Relaxed surfaces of AlB2 (P6/mmm)

Miller indices refer to the conventional cell with roughly a = 3.0 Å, c = 3.3 Å. A slab's termination, or an adsorbate's site, needn't be the most stable one. Unless it was free, the lattice is the bulk crystal's, which may come from another functional.

A (10-11) slab (5 Al and 10 B atoms), relaxed in RPBE:
15
Lattice="3.0239 0 0 1.5119 4.2246 0 0 0 22.8247" pbc="T T F"
B 1.512 0.906 7.158
Al 3.024 2.609 7.176
B 3.024 0.304 7.701
B 1.512 3.391 9.052
Al 1.512 1.006 9.386
B 3.024 2.848 9.719
B 3.024 1.741 11.07
Al 1.512 3.579 11.412
B 1.512 1.193 11.755
B 1.512 0.087 13.106
Al 3.024 1.928 13.439
B 1.512 3.768 13.773
B 1.512 2.63 15.123
Al 1.512 0.325 15.649
B 3.024 2.029 15.667

A (10-11) slab with H added as an adsorbate (15 Al, 30 B and 1 H atoms), relaxed in RPBE with the first 24 atoms held:
46
Lattice="4.5358 4.2246 0 -4.5358 4.2246 0 0 0 22.8247" pbc="T T F"
Al 0 2.609 5.926
B -3.024 5.13 5.908
B 0 5.13 5.908
B 3.024 5.13 5.908
Al -1.512 6.834 5.926
Al 1.512 6.834 5.926
B 0 0.304 6.451
B -1.512 4.529 6.451
B 1.512 4.529 6.451
B -1.512 3.391 7.802
B 1.512 3.391 7.802
B 0 7.616 7.802
Al -3.024 5.231 8.136
Al 0 5.231 8.136
Al 3.024 5.231 8.136
B -3.024 2.848 8.469
B 0 2.848 8.469
B 3.024 2.848 8.469
B 0 1.741 9.82
B -1.512 5.966 9.82
B 1.512 5.966 9.82
Al -1.512 3.579 10.162
Al 1.512 3.579 10.162
Al 0 7.804 10.162
B -3.025 5.419 10.502
B 0 5.437 10.515
B 3.025 5.419 10.502
B -3.024 4.316 11.855
B 0 4.332 11.866
B 3.024 4.316 11.855
Al 0 1.912 12.244
Al -1.509 6.173 12.169
Al 1.509 6.173 12.169
B -1.501 3.747 12.503
B 1.501 3.747 12.503
B 0 8.021 12.543
B -1.512 2.631 13.872
B 1.512 2.631 13.872
B 0 6.922 13.936
Al -2.873 4.486 14.242
Al 2.873 4.486 14.242
Al 0 4.581 14.419
B -1.515 6.274 14.423
B 1.515 6.274 14.423
B 0 2.2 14.566
H 0 1.605 15.647
